Relaxed point defects in CaSr4O5 (R-3m)

Each is one defect in a periodic cell, named by the atoms that it adds and removes. Nearby atoms may have rearranged, and its site needn't be the most stable one. Unless it was free, the lattice is the bulk crystal's, which may come from another functional.

One O vacancy (Ca7O34Sr28, charge +2), loosely relaxed in r2SCAN+rVV10:
69
Lattice="-7.1657 -6.2057 0 1.7914 -9.3086 0 0 -2.0686 14.654" pbc="T T T"
Ca -5.349 -9.368 0.005
Ca -1.752 -9.25 0.004
Ca -3.653 -6.195 0.002
Ca -1.793 -3.1 0.006
Ca -3.395 -12.297 0.099
Ca -0.191 -6.095 0.1
Ca 0.002 -0.216 0.099
O -5.369 -11.42 1.244
O 0.038 -8.245 1.243
O -5.416 -5.149 1.245
O -1.759 -11.361 1.333
O -3.583 -8.272 1.316
O -1.821 -5.148 1.332
O -0.004 -2.1 1.333
Sr -5.376 -13.443 2.799
Sr -3.588 -10.326 2.86
Sr -0.01 -10.335 2.875
Sr -5.36 -7.241 2.859
Sr -1.802 -7.249 2.857
Sr -3.584 -4.145 2.873
Sr 0.007 -4.131 2.873
O -5.37 -15.516 4.31
O -3.58 -12.405 4.311
O -5.373 -9.3 4.317
O -1.798 -9.304 4.317
O -3.579 -6.21 4.318
O -0.006 -6.206 4.312
O -1.791 -3.101 4.313
Sr -3.59 -14.478 5.822
Sr -5.374 -11.382 5.814
Sr -1.789 -11.372 5.83
Sr -3.586 -8.272 5.841
Sr 0.008 -8.274 5.821
Sr -1.791 -5.167 5.827
Sr -0.004 -2.061 5.834
O -5.371 -13.437 7.333
O -1.792 -13.44 7.334
O -3.585 -10.344 7.341
O -0.004 -10.339 7.341
O -5.376 -7.243 7.339
O -1.79 -7.235 7.332
O 0.002 -4.138 7.333
Sr -5.373 -15.507 8.816
Sr -3.572 -12.41 8.797
Sr -5.378 -9.321 8.797
Sr -1.797 -9.294 8.793
Sr -3.578 -6.193 8.788
Sr -0.009 -6.203 8.796
Sr -1.785 -3.114 8.796
O -5.368 -11.379 10.347
O -1.792 -11.364 10.34
O -3.589 -8.277 10.343
O -1.795 -5.172 10.325
O -3.608 -14.496 10.385
O 0.026 -8.289 10.383
O -0.001 -2.031 10.381
Sr -5.373 -13.324 11.717
Sr -0.107 -10.403 11.718
Sr -5.27 -7.301 11.717
Sr -1.795 -13.464 11.81
Sr -3.581 -10.34 11.837
Sr -1.766 -7.231 11.811
Sr -0.021 -4.116 11.808
O -3.595 -12.451 13.31
O 0.035 -12.379 13.326
O -5.407 -9.276 13.31
O -1.748 -9.293 13.311
O -3.628 -6.187 13.322
O 0.01 -6.248 13.322

One O vacancy (Ca7O34Sr28, charge +1, atomic moments summing to 0.2 μB), loosely relaxed in r2SCAN+rVV10:
69
Lattice="-7.1657 -6.2057 0 1.7914 -9.3086 0 0 -2.0686 14.654" pbc="T T T"
Ca -5.355 -9.343 0.003
Ca -1.769 -9.271 0.002
Ca -3.627 -6.2 0
Ca -3.461 -12.335 0.06
Ca -0.122 -6.133 0.059
Ca 0.001 -0.138 0.062
O -5.372 -11.383 1.302
O -1.78 -11.375 1.333
O -3.583 -8.27 1.328
O 0.006 -8.264 1.299
O -5.383 -5.167 1.3
O -1.796 -5.16 1.332
O -0.007 -2.076 1.331
Sr -5.374 -13.444 2.806
Sr -3.586 -10.332 2.844
Sr -5.369 -7.24 2.847
Sr -1.798 -7.245 2.849
Sr -0.005 -10.336 2.856
Sr -3.583 -4.143 2.852
Sr 0.007 -4.127 2.856
O -5.373 -15.513 4.318
O -3.579 -12.406 4.317
O -5.37 -9.304 4.326
O -1.796 -9.308 4.323
O -3.584 -6.206 4.321
O -0.003 -6.202 4.314
O -1.793 -3.101 4.32
Sr -3.588 -14.476 5.821
Sr -5.377 -11.385 5.817
Sr -1.791 -11.375 5.829
Sr -3.581 -8.266 5.834
Sr 0.005 -8.27 5.816
Sr -1.791 -5.173 5.823
Sr -0.002 -2.062 5.822
O -5.374 -13.443 7.328
O -1.791 -13.442 7.328
O -3.586 -10.341 7.324
O -0.001 -10.339 7.33
O -5.378 -7.242 7.329
O -1.786 -7.238 7.33
O 0 -4.133 7.324
Sr -5.373 -15.51 8.823
Sr -3.579 -12.405 8.806
Sr -5.375 -9.318 8.811
Sr -1.8 -9.304 8.807
Sr -3.581 -6.2 8.801
Sr -0.002 -6.198 8.807
Sr -1.788 -3.108 8.811
O -3.589 -14.482 10.344
O -5.371 -11.38 10.341
O -1.79 -11.371 10.332
O -3.587 -8.271 10.334
O 0.005 -8.276 10.341
O -1.795 -5.172 10.322
O 0.001 -2.055 10.343
Sr -1.793 -13.456 11.818
Sr -5.375 -13.379 11.759
Sr -0.062 -10.377 11.759
Sr -3.58 -10.339 11.828
Sr -5.314 -7.272 11.758
Sr -1.777 -7.234 11.819
Sr -0.014 -4.125 11.814
O -3.586 -12.425 13.314
O 0.016 -12.397 13.324
O -5.388 -9.297 13.314
O -1.775 -9.302 13.317
O -3.601 -6.194 13.322
O 0.001 -6.22 13.324
Ca -1.793 -5.169 14.652

One Sr vacancy (Ca7O35Sr27, charge -2), loosely relaxed in r2SCAN+rVV10:
69
Lattice="-7.1657 -6.2057 0 1.7914 -9.3086 0 0 -2.0686 14.654" pbc="T T T"
Ca -5.378 -9.276 0
Ca -1.819 -9.327 0.001
Ca -3.555 -6.22 0.001
Ca -1.794 -3.099 0.016
Ca -5.379 -15.448 0.086
Ca -3.641 -12.444 0.086
Ca 0.059 -6.234 0.084
O -5.374 -11.226 1.203
O -0.129 -8.35 1.203
O -5.245 -5.243 1.201
O -1.805 -11.399 1.331
O -3.584 -8.274 1.342
O -1.766 -5.169 1.327
O -0.013 -2.048 1.332
Sr -3.626 -10.414 2.825
Sr 0.05 -10.281 2.836
Sr -5.414 -7.161 2.821
Sr -1.706 -7.238 2.817
Sr 0.029 -4.214 2.837
Sr -3.661 -4.129 2.838
O -5.362 -9.327 4.315
O -1.777 -9.279 4.319
O -3.608 -6.211 4.323
O -1.791 -3.101 4.316
O -5.378 -15.68 4.456
O -3.436 -12.33 4.46
O -0.145 -6.122 4.464
Sr -3.63 -14.463 5.736
Sr -5.365 -11.42 5.735
Sr 0.046 -8.248 5.743
Sr -1.747 -11.334 5.834
Sr -3.586 -8.281 5.793
Sr -1.849 -5.148 5.836
Sr 0.013 -2.123 5.833
O -5.37 -13.439 7.322
O -3.589 -10.327 7.348
O -1.807 -7.253 7.336
O -5.356 -7.243 7.342
O -1.816 -13.427 7.37
O 0.025 -10.334 7.373
O -0.003 -4.161 7.371
Sr -5.367 -15.51 8.81
Sr -3.586 -12.405 8.813
Sr -5.376 -9.316 8.814
Sr -1.778 -9.301 8.809
Sr -3.589 -6.198 8.817
Sr -0.006 -6.216 8.807
Sr -1.793 -3.105 8.834
O -3.591 -14.477 10.325
O -5.382 -11.385 10.316
O -1.785 -11.374 10.321
O -3.586 -8.27 10.314
O 0.008 -8.281 10.326
O -1.788 -5.172 10.316
O 0.002 -2.059 10.326
Sr -1.802 -13.457 11.836
Sr -5.379 -13.442 11.841
Sr -3.584 -10.341 11.81
Sr 0.001 -10.343 11.845
Sr -5.368 -7.239 11.839
Sr -1.784 -7.239 11.832
Sr -0.002 -4.127 11.838
O -5.373 -15.516 13.332
O -3.586 -12.405 13.266
O -0.007 -12.43 13.283
O -5.368 -9.308 13.267
O -1.793 -9.313 13.268
O -3.562 -6.202 13.288
O -0.016 -6.19 13.288

One Sr vacancy (Ca7O35Sr27, charge -1, atomic moments summing to 0.9 μB), relaxed in r2SCAN+rVV10:
69
Lattice="-7.1657 -6.2057 0 1.7914 -9.3086 0 0 -2.0686 14.654" pbc="T T T"
Ca -1.792 -3.103 0.015
Ca -5.372 -15.457 0.069
Ca -3.632 -12.45 0.072
Ca 0.052 -6.223 0.068
O -5.373 -11.23 1.204
O -0.127 -8.347 1.2
O -5.249 -5.244 1.206
O -1.807 -11.397 1.332
O -3.585 -8.276 1.338
O -1.768 -5.173 1.333
O -0.013 -2.047 1.336
Sr -3.618 -10.398 2.823
Sr 0.034 -10.292 2.834
Sr -5.403 -7.178 2.822
Sr -1.727 -7.24 2.824
Sr 0.026 -4.198 2.835
Sr -3.649 -4.132 2.832
O -5.362 -9.33 4.321
O -1.778 -9.285 4.325
O -3.607 -6.203 4.322
O -1.791 -3.098 4.311
O -5.375 -15.678 4.449
O -3.442 -12.332 4.453
O -0.139 -6.122 4.452
Sr -3.623 -14.462 5.763
Sr -5.369 -11.419 5.763
Sr -1.749 -11.34 5.836
Sr -3.585 -8.273 5.799
Sr 0.04 -8.244 5.756
Sr -1.843 -5.151 5.837
Sr 0.012 -2.123 5.838
O -5.373 -13.444 7.32
O -3.582 -10.329 7.334
O -5.364 -7.242 7.331
O -1.8 -7.247 7.328
O -1.803 -13.432 7.356
O 0.012 -10.338 7.356
O -0.002 -4.151 7.357
Sr -5.369 -15.511 8.809
Sr -3.587 -12.408 8.808
Sr -5.369 -9.312 8.817
Sr -1.785 -9.294 8.819
Sr -3.591 -6.209 8.817
Sr -0.004 -6.212 8.809
Sr -1.79 -3.101 8.849
O -3.593 -14.48 10.325
O -5.378 -11.383 10.317
O -1.79 -11.374 10.318
O -3.585 -8.27 10.322
O 0.011 -8.276 10.326
O -1.792 -5.174 10.315
O 0.005 -2.058 10.327
Sr -1.8 -13.455 11.831
Sr -5.378 -13.441 11.841
Sr -3.582 -10.342 11.807
Sr -0.002 -10.346 11.838
Sr -5.367 -7.237 11.841
Sr -1.782 -7.238 11.831
Sr -0.005 -4.131 11.83
O -5.377 -15.516 13.335
O -3.586 -12.405 13.282
O -0.008 -12.424 13.297
O -5.371 -9.309 13.28
O -1.792 -9.316 13.284
O -3.563 -6.203 13.294
O -0.011 -6.191 13.296
Ca -1.832 -11.406 14.646
Ca -5.384 -11.333 14.647
Ca -3.546 -8.285 14.648

One Ca vacancy (Ca6O35Sr28, charge -2), loosely relaxed in r2SCAN+rVV10:
69
Lattice="-7.1657 -6.2057 0 1.7914 -9.3086 0 0 -2.0686 14.654" pbc="T T T"
Ca -3.628 -6.191 0.005
Ca 0.01 -6.242 0.006
Ca -1.763 -3.07 0.005
O -5.352 -11.413 1.344
O -1.767 -11.336 1.345
O -3.626 -8.27 1.343
O -1.791 -5.17 1.34
O -0.187 -8.161 1.443
O -5.187 -5.062 1.443
O -0.003 -2.282 1.442
Sr -5.37 -13.513 2.714
Sr 0.059 -10.299 2.713
Sr -5.435 -7.208 2.711
Sr -3.582 -10.339 2.81
Sr -3.53 -4.089 2.85
Sr -1.858 -7.215 2.851
Sr 0.015 -4.203 2.85
O -5.372 -15.513 4.315
O -3.59 -12.393 4.343
O -5.357 -9.303 4.34
O -1.802 -9.32 4.343
O -3.612 -6.185 4.378
O -0.005 -6.235 4.379
O -1.763 -3.085 4.374
Sr -3.594 -14.472 5.802
Sr -5.375 -11.381 5.806
Sr -1.774 -11.367 5.81
Sr -3.594 -8.268 5.819
Sr 0.001 -8.285 5.801
Sr -1.793 -5.164 5.837
Sr 0.007 -2.064 5.808
O -5.381 -13.442 7.322
O -1.794 -13.443 7.325
O -3.583 -10.341 7.319
O 0.004 -10.345 7.327
O -5.381 -7.229 7.323
O -1.786 -7.237 7.319
O 0.008 -4.133 7.326
Sr -5.384 -15.511 8.84
Sr -3.582 -12.406 8.812
Sr -5.367 -9.295 8.841
Sr -1.788 -9.305 8.834
Sr -3.594 -6.215 8.834
Sr -0.002 -6.195 8.844
Sr -1.78 -3.106 8.842
O -3.609 -14.491 10.269
O -1.759 -11.393 10.268
O -5.37 -11.342 10.271
O -3.576 -8.255 10.312
O -0.017 -8.275 10.308
O -1.786 -5.18 10.305
O 0.002 -2.066 10.327
Sr -1.845 -13.485 11.799
Sr -5.388 -13.376 11.797
Sr -3.513 -10.365 11.795
Sr -1.79 -7.235 11.836
Sr 0.064 -10.371 11.938
Sr -5.438 -7.273 11.938
Sr -0.005 -4.064 11.934
O -5.373 -15.294 13.208
O -0.187 -12.517 13.208
O -5.185 -9.416 13.203
O -3.584 -12.408 13.311
O -1.746 -9.306 13.304
O -3.607 -6.241 13.301
O -0.02 -6.163 13.305
Ca -3.611 -14.507 14.642
Ca -1.751 -11.382 14.642
Ca -5.386 -11.334 14.645

One Ca vacancy (Ca6O35Sr28, charge -1, atomic moments summing to 0.9 μB), relaxed in r2SCAN+rVV10:
69
Lattice="-7.1657 -6.2057 0 1.7914 -9.3086 0 0 -2.0686 14.654" pbc="T T T"
Ca -1.777 -9.304 -0.001
Ca 0.005 -6.222 0.003
Ca -1.78 -3.097 0.007
O -5.353 -11.409 1.342
O -1.772 -11.34 1.34
O -3.625 -8.268 1.341
O -1.792 -5.172 1.336
O -0.182 -8.161 1.426
O -5.194 -5.068 1.42
O -0.008 -2.273 1.425
Sr -5.376 -13.504 2.729
Sr 0.043 -10.294 2.723
Sr -5.429 -7.218 2.734
Sr -3.581 -10.337 2.817
Sr 0.016 -4.197 2.849
Sr -1.851 -7.224 2.852
Sr -3.536 -4.091 2.85
O -5.375 -15.512 4.307
O -3.595 -12.403 4.326
O -5.365 -9.301 4.33
O -1.795 -9.318 4.338
O -3.608 -6.19 4.354
O 0.001 -6.225 4.359
O -1.773 -3.086 4.352
Sr -3.592 -14.472 5.805
Sr -5.366 -11.377 5.815
Sr -1.789 -11.369 5.814
Sr -3.596 -8.272 5.816
Sr 0.002 -8.281 5.807
Sr -1.794 -5.167 5.843
Sr 0.009 -2.062 5.811
O -5.379 -13.442 7.324
O -3.581 -10.335 7.329
O 0.002 -10.345 7.322
O -5.377 -7.233 7.327
O -1.793 -7.238 7.318
O -3.581 -4.135 7.325
O 0.003 -4.135 7.324
Sr -5.385 -15.514 8.835
Sr -3.578 -12.408 8.799
Sr -5.378 -9.298 8.842
Sr -1.777 -9.301 8.832
Sr -3.587 -6.211 8.835
Sr -0.007 -6.199 8.835
Sr -1.78 -3.104 8.846
O -3.603 -14.487 10.292
O -5.372 -11.356 10.289
O -1.767 -11.385 10.294
O -3.582 -8.261 10.312
O -0.009 -8.274 10.319
O -1.781 -5.175 10.318
O 0.002 -2.062 10.341
Sr -1.838 -13.487 11.796
Sr -5.39 -13.382 11.802
Sr -3.523 -10.354 11.797
Sr -1.795 -7.238 11.83
Sr 0.057 -10.356 11.916
Sr -5.419 -7.277 11.924
Sr 0.002 -4.075 11.913
O -5.366 -15.303 13.223
O -0.179 -12.509 13.227
O -5.194 -9.414 13.222
O -3.58 -12.406 13.312
O -1.748 -9.308 13.307
O -3.604 -6.236 13.307
O -0.023 -6.168 13.306
Ca -3.596 -14.481 14.642
Ca -5.377 -11.356 14.643
Ca -3.597 -8.27 14.649

One interstitial O atom (Ca7O36Sr28, charge -2), relaxed in r2SCAN+rVV10:
71
Lattice="-7.1657 -6.2057 0 1.7914 -9.3086 0 0 -2.0686 14.654" pbc="T T T"
O -2.145 -11.161 1.197
O -6.81 -8.068 1.191
O -1.798 -5.589 1.192
O -5.419 -11.396 1.314
O -3.586 -8.275 1.332
O 0.041 -8.3 1.316
O -5.375 -5.115 1.31
O -1.794 -3.109 2.072
Sr -5.375 -13.446 2.818
Sr -3.632 -10.327 2.834
Sr 0.005 -10.348 2.831
Sr -1.779 -7.295 2.828
Sr -5.338 -7.204 2.83
Sr -3.588 -4.136 2.835
Sr -0.003 -4.139 2.835
O -5.347 -15.493 4.368
O -3.617 -12.398 4.368
O -5.388 -9.268 4.384
O -1.817 -9.337 4.386
O -3.545 -6.217 4.384
O 0.003 -6.236 4.366
O -1.793 -3.102 4.747
Sr -3.567 -14.472 5.829
Sr -5.386 -11.366 5.831
Sr -3.583 -8.275 5.841
Sr 0.001 -8.29 5.829
Sr -1.809 -11.375 5.865
Sr -1.786 -5.188 5.864
Sr 0.009 -2.052 5.866
O -5.375 -13.445 7.329
O -1.823 -13.461 7.386
O -3.61 -10.333 7.371
O 0 -10.305 7.39
O -1.787 -7.267 7.367
O -5.354 -7.216 7.369
O 0.031 -4.155 7.384
Sr -5.37 -15.503 8.838
Sr -3.592 -12.413 8.836
Sr -5.377 -9.301 8.84
Sr -1.794 -9.306 8.844
Sr -3.578 -6.203 8.844
Sr 0 -6.212 8.838
Sr -1.791 -3.105 8.818
O -3.581 -14.473 10.317
O -5.389 -11.378 10.302
O -1.784 -11.393 10.294
O -3.58 -8.259 10.312
O -0.002 -8.271 10.317
O -1.785 -5.167 10.32
O -0.004 -2.067 10.304
Sr -5.382 -13.439 11.823
Sr -1.789 -13.442 11.835
Sr 0.001 -10.35 11.816
Sr -3.584 -10.341 11.791
Sr -5.372 -7.23 11.822
Sr -1.794 -7.237 11.839
Sr -0.001 -4.134 11.834
O -5.376 -15.512 13.249
O -3.599 -12.388 13.212
O -5.347 -9.3 13.209
O -1.799 -9.334 13.21
O 0.003 -12.391 13.274
O -3.599 -6.21 13.278
O 0.009 -6.211 13.278
Ca -3.61 -14.44 14.645
Ca -5.352 -11.35 14.643
Ca -1.823 -11.366 14.644
Ca -7.124 -8.261 14.645
Ca -3.579 -8.307 14.646
Ca -0.014 -8.315 14.648
Ca -1.793 -5.165 14.651

One interstitial O atom (Ca7O36Sr28, charge -1, atomic moments summing to 0.9 μB), relaxed in r2SCAN+rVV10:
71
Lattice="-7.1657 -6.2057 0 1.7914 -9.3086 0 0 -2.0686 14.654" pbc="T T T"
Ca -5.343 -15.476 0
Ca -3.585 -12.345 0.012
Ca -5.384 -9.255 0.007
O -5.399 -11.388 1.328
O -2.021 -11.158 1.27
O -3.604 -8.256 1.331
O 0.02 -8.308 1.326
O -1.799 -5.561 1.289
O -5.361 -5.114 1.319
O 0.242 -1.85 1.263
O -1.776 -3.498 1.849
Sr -5.393 -13.492 2.823
Sr 0.013 -10.519 2.751
Sr -3.611 -10.331 2.852
Sr -1.775 -7.352 2.879
Sr -5.346 -7.215 2.851
Sr -3.649 -4.17 2.891
Sr 0.079 -4.184 2.898
O -5.366 -15.513 4.348
O -3.628 -12.405 4.368
O -1.797 -9.361 4.373
O -5.374 -9.271 4.391
O -3.553 -6.216 4.39
O 0.009 -6.241 4.362
O -1.792 -3.082 4.586
Sr 0.003 -8.305 5.823
Sr -3.583 -14.481 5.852
Sr -5.381 -11.375 5.855
Sr -1.802 -11.381 5.858
Sr -3.579 -8.277 5.853
Sr -1.777 -5.175 5.854
Sr -0.002 -2.051 5.858
O -5.375 -13.443 7.338
O -1.804 -13.456 7.368
O -3.603 -10.33 7.364
O -0.005 -10.318 7.376
O -1.789 -7.251 7.355
O -5.36 -7.219 7.362
O 0.015 -4.134 7.372
Sr -5.375 -15.501 8.835
Sr -3.586 -12.4 8.829
Sr -5.373 -9.287 8.839
Sr -1.796 -9.299 8.837
Sr -3.579 -6.198 8.843
Sr -0.005 -6.203 8.826
Sr -1.791 -3.09 8.825
O -3.589 -14.458 10.319
O -5.381 -11.364 10.309
O -1.791 -11.368 10.31
O -3.584 -8.253 10.324
O -0.002 -8.256 10.32
O -1.787 -5.151 10.326
O 0 -2.048 10.319
Sr -5.382 -13.418 11.83
Sr -1.81 -13.415 11.799
Sr -3.586 -10.325 11.81
Sr -0.001 -10.322 11.819
Sr -5.372 -7.205 11.826
Sr -1.795 -7.234 11.811
Sr 0.017 -4.107 11.798
O -5.378 -15.481 13.284
O -3.596 -12.378 13.26
O 0.001 -12.362 13.26
O -5.357 -9.279 13.257
O -1.798 -9.294 13.262
O -3.583 -6.18 13.286
O -0.007 -6.185 13.288
Ca -1.795 -5.093 14.469
Ca -3.606 -8.287 14.65
Ca -1.828 -11.335 14.652
Ca 0.017 -8.297 14.65

One interstitial Sr atom (Ca7O35Sr29, charge +2), loosely relaxed in r2SCAN+rVV10:
71
Lattice="-7.1657 -6.2057 0 1.7914 -9.3086 0 0 -2.0686 14.654" pbc="T T T"
Ca -5.35 -15.408 0.002
Ca -1.718 -9.382 0.004
Ca -0.099 -6.238 0.003
Sr -3.57 -4.147 0.584
O -5.457 -11.342 1.34
O -3.573 -8.374 1.34
O 0.001 -8.277 1.334
O 0.078 -2.014 1.341
O -1.756 -11.315 1.373
O -5.446 -5.178 1.369
O -1.739 -5.241 1.378
Sr -5.402 -13.44 2.89
Sr -3.584 -10.351 2.893
Sr 0.021 -10.322 2.892
Sr -1.785 -7.269 2.893
Sr -5.37 -7.236 2.893
Sr -0.007 -4.134 2.894
Sr -3.584 -4.135 3.357
O -5.361 -15.506 4.336
O -5.374 -9.306 4.332
O -1.79 -9.327 4.337
O -0.012 -6.201 4.335
O -3.615 -12.401 4.398
O -3.576 -6.24 4.395
O -1.765 -3.08 4.399
Sr -0.002 -8.274 5.847
Sr -3.632 -14.506 5.926
Sr -5.381 -11.371 5.857
Sr -1.791 -11.321 5.927
Sr -3.584 -8.28 5.865
Sr -1.748 -5.201 5.924
Sr 0.006 -2.065 5.862
O -5.388 -13.448 7.332
O -3.587 -10.339 7.338
O 0.003 -10.331 7.334
O -5.372 -7.238 7.342
O -1.789 -7.245 7.338
O -3.581 -4.142 7.306
O 0.003 -4.134 7.337
Sr -5.386 -15.524 8.816
Sr -3.581 -12.419 8.789
Sr -5.37 -9.299 8.789
Sr -1.792 -9.293 8.817
Sr -3.584 -6.206 8.831
Sr 0 -6.208 8.801
Sr -1.794 -3.099 8.808
O -3.595 -14.467 10.314
O -5.372 -11.379 10.285
O -1.789 -11.372 10.296
O -3.589 -8.282 10.322
O -0.003 -8.276 10.31
O -1.779 -5.168 10.313
O -0.01 -2.066 10.306
Sr -5.414 -13.427 11.707
Sr -3.579 -10.384 11.7
Sr 0.034 -4.113 11.699
Sr -1.789 -13.426 11.752
Sr -0.003 -10.341 11.777
Sr -5.39 -7.245 11.756
Sr -1.782 -7.245 11.764
O -3.59 -6.194 13.033
O -5.435 -15.473 13.309
O -3.624 -12.379 13.309
O 0.066 -12.372 13.308
O -5.385 -9.363 13.308
O -1.799 -9.381 13.311
O 0.043 -6.185 13.311
Ca -4.043 -14.22 14.521
Ca -3.586 -8.822 14.523
Ca -1.329 -4.887 14.52
Ca -5.377 -11.386 14.651

One interstitial Ca atom (Ca8O35Sr28, charge +2), loosely relaxed in r2SCAN+rVV10:
71
Lattice="-7.1657 -6.2057 0 1.7914 -9.3086 0 0 -2.0686 14.654" pbc="T T T"
Ca -3.576 -4.145 0.598
O -5.459 -11.35 1.333
O -1.762 -11.408 1.331
O -3.564 -8.368 1.333
O 0 -8.277 1.335
O -1.821 -5.186 1.333
O -5.364 -5.139 1.327
O 0.069 -2.01 1.332
Sr -5.395 -13.441 2.878
Sr -3.588 -10.355 2.881
Sr 0.016 -10.33 2.878
Sr -1.788 -7.26 2.88
Sr -5.365 -7.239 2.881
Sr -0.009 -4.128 2.88
Sr -3.584 -4.132 3.299
O -5.362 -15.511 4.318
O -5.375 -9.308 4.319
O -1.793 -9.325 4.319
O -0.01 -6.198 4.317
O -3.612 -12.402 4.388
O -3.578 -6.235 4.383
O -1.769 -3.083 4.389
Sr -0.001 -8.273 5.841
Sr -3.626 -14.502 5.917
Sr -5.382 -11.373 5.858
Sr -1.79 -11.33 5.92
Sr -3.583 -8.279 5.86
Sr -1.757 -5.197 5.916
Sr 0.005 -2.065 5.862
O -5.389 -13.45 7.333
O -3.586 -10.34 7.336
O 0.003 -10.329 7.334
O -5.372 -7.238 7.339
O -1.787 -7.249 7.334
O -3.581 -4.142 7.312
O 0 -4.134 7.336
Sr -5.382 -15.525 8.823
Sr -3.579 -12.419 8.797
Sr -5.37 -9.3 8.795
Sr -1.793 -9.295 8.823
Sr -3.583 -6.207 8.831
Sr -0.002 -6.207 8.808
Sr -1.795 -3.099 8.814
O -3.586 -14.473 10.328
O -5.371 -11.379 10.289
O -1.789 -11.381 10.309
O -3.588 -8.274 10.334
O -0.009 -8.273 10.317
O -1.787 -5.17 10.327
O -0.002 -2.063 10.316
Sr -5.413 -13.43 11.719
Sr -3.579 -10.382 11.716
Sr 0.034 -4.115 11.715
Sr -1.789 -13.436 11.775
Sr -0.002 -10.341 11.783
Sr -5.383 -7.242 11.779
Sr -1.786 -7.242 11.784
O -3.586 -6.198 13.154
O -5.434 -15.472 13.318
O -3.621 -12.388 13.314
O 0.067 -12.377 13.317
O -5.378 -9.355 13.314
O -1.799 -9.382 13.319
O 0.037 -6.185 13.316
Ca -3.995 -14.249 14.539
Ca -3.582 -8.762 14.54
Ca -1.382 -4.92 14.538
Ca -1.728 -11.45 14.649
Ca -5.377 -11.384 14.645
Ca -5.346 -17.487 14.651
Ca -0.095 -8.296 14.651

O in place of one Sr atom (Ca7O36Sr27, charge -2), loosely relaxed in r2SCAN+rVV10:
70
Lattice="-7.1657 -6.2057 0 1.7914 -9.3086 0 0 -2.0686 14.654" pbc="T T T"
Ca -5.389 -9.241 0.008
Ca -3.497 -6.22 0.009
Ca -1.787 -3.076 0.022
Ca -5.295 -15.422 0.128
Ca -3.625 -12.469 0.121
Ca 0.129 -6.174 0.133
O -0.291 -8.484 0.995
O -5.325 -11.16 1.209
O -5.16 -5.243 1.214
O -1.806 -11.396 1.325
O -3.565 -8.277 1.336
O -1.717 -5.169 1.345
O 0.002 -2.006 1.35
O 0.685 -7.826 1.91
Sr -3.598 -10.394 2.847
Sr -1.666 -7.222 2.844
Sr -5.374 -7.147 2.848
Sr 0.092 -10.245 2.866
Sr 0.068 -4.204 2.864
Sr -3.62 -4.111 2.856
O -5.329 -9.316 4.342
O -1.742 -9.262 4.329
O -3.565 -6.196 4.334
O -1.759 -3.063 4.317
O -5.324 -15.691 4.506
O -3.405 -12.32 4.474
O -0.127 -6.075 4.514
Sr 0.089 -8.225 5.743
Sr -3.603 -14.448 5.76
Sr -5.339 -11.418 5.76
Sr -1.72 -11.321 5.847
Sr -3.552 -8.261 5.81
Sr -1.829 -5.127 5.859
Sr 0.039 -2.119 5.862
O -5.349 -13.436 7.341
O -1.781 -7.241 7.348
O -1.794 -13.411 7.391
O -3.564 -10.313 7.355
O 0.037 -10.321 7.387
O -5.33 -7.237 7.356
O 0.012 -4.15 7.398
Sr -5.351 -15.509 8.827
Sr -3.574 -12.394 8.821
Sr -5.359 -9.307 8.825
Sr -1.762 -9.288 8.831
Sr -3.571 -6.197 8.826
Sr 0.014 -6.207 8.822
Sr -1.776 -3.089 8.862
O -3.584 -14.476 10.331
O -5.376 -11.381 10.328
O -1.78 -11.364 10.333
O -3.58 -8.255 10.331
O 0.024 -8.279 10.343
O -1.774 -5.172 10.322
O 0.02 -2.052 10.349
Sr -1.792 -13.466 11.821
Sr -5.372 -13.441 11.846
Sr -3.591 -10.326 11.799
Sr -1.766 -7.24 11.848
Sr 0.002 -10.347 11.889
Sr -5.359 -7.227 11.857
Sr 0 -4.121 11.852
O -3.595 -12.4 13.249
O -1.82 -9.322 13.248
O -0.026 -12.462 13.27
O -5.376 -9.282 13.289
O -3.543 -6.194 13.295
O 0.006 -6.194 13.315
O -5.363 -15.511 13.376
Ca -1.957 -11.478 14.595

O in place of one Sr atom (Ca7O36Sr27, charge -4), loosely relaxed in r2SCAN+rVV10:
70
Lattice="-7.1657 -6.2057 0 1.7914 -9.3086 0 0 -2.0686 14.654" pbc="T T T"
Ca -1.73 -9.309 0.002
Ca -5.295 -15.402 0.068
Ca -3.576 -12.434 0.08
Ca 0.132 -6.159 0.078
O -0.03 -8.276 1.091
O -1.755 -11.41 1.21
O -5.335 -11.172 1.175
O -3.473 -8.328 1.179
O -5.14 -5.23 1.151
O 0.064 -1.928 1.185
O -1.657 -5.111 1.262
Sr -5.093 -7.232 2.649
Sr -3.47 -10.425 2.79
Sr -3.48 -4.093 2.838
Sr 0.069 -3.854 2.77
Sr 0.327 -9.935 3.03
Sr -1.238 -7.131 3.013
O 0.977 -7.757 4.218
O -3.346 -12.402 4.335
O -5.185 -9.594 4.279
O -6.674 -7.094 4.292
O -3.589 -6.191 4.296
O -1.932 -2.825 4.32
O -1.851 -9.216 4.387
O -0.468 -5.396 4.407
Sr -4 -14.556 5.389
Sr -5.53 -11.788 5.366
Sr -3.758 -8.28 5.729
Sr -1.874 -11.328 5.827
Sr -0.025 -2.454 5.831
Sr -2.108 -5.103 5.916
Sr -0.203 -8.364 6.039
O -5.467 -13.506 7.37
O 0.012 -10.412 7.399
O -3.584 -10.285 7.398
O -5.437 -7.304 7.369
O -1.903 -7.201 7.387
O -1.861 -13.342 7.476
O -0.094 -4.23 7.514
Sr -3.685 -12.409 8.729
Sr -5.377 -15.55 8.788
Sr -5.41 -9.357 8.783
Sr -3.679 -6.193 8.779
Sr -0.04 -6.224 8.831
Sr -1.842 -9.32 8.851
Sr -1.834 -3.103 8.878
O -3.61 -14.476 10.312
O -5.397 -11.384 10.328
O -1.809 -11.352 10.338
O -3.593 -8.259 10.309
O -0.009 -8.303 10.325
O -1.822 -5.185 10.33
O 0.01 -2.05 10.349
Sr -5.367 -13.445 11.803
Sr -1.807 -13.441 11.813
Sr -3.571 -10.333 11.8
Sr -5.342 -7.233 11.833
Sr -1.767 -7.216 11.816
Sr 0.01 -4.112 11.817
Sr 0.02 -10.33 11.853
O -3.579 -12.404 13.208
O 0.008 -12.423 13.221
O -5.337 -9.293 13.212
O -1.77 -9.283 13.214
O -3.527 -6.187 13.249
O 0.028 -6.175 13.233
O -5.321 -15.484 13.286
Ca -5.297 -11.334 14.58
Ca -3.404 -8.255 14.642
Ca -1.745 -5.081 14.652
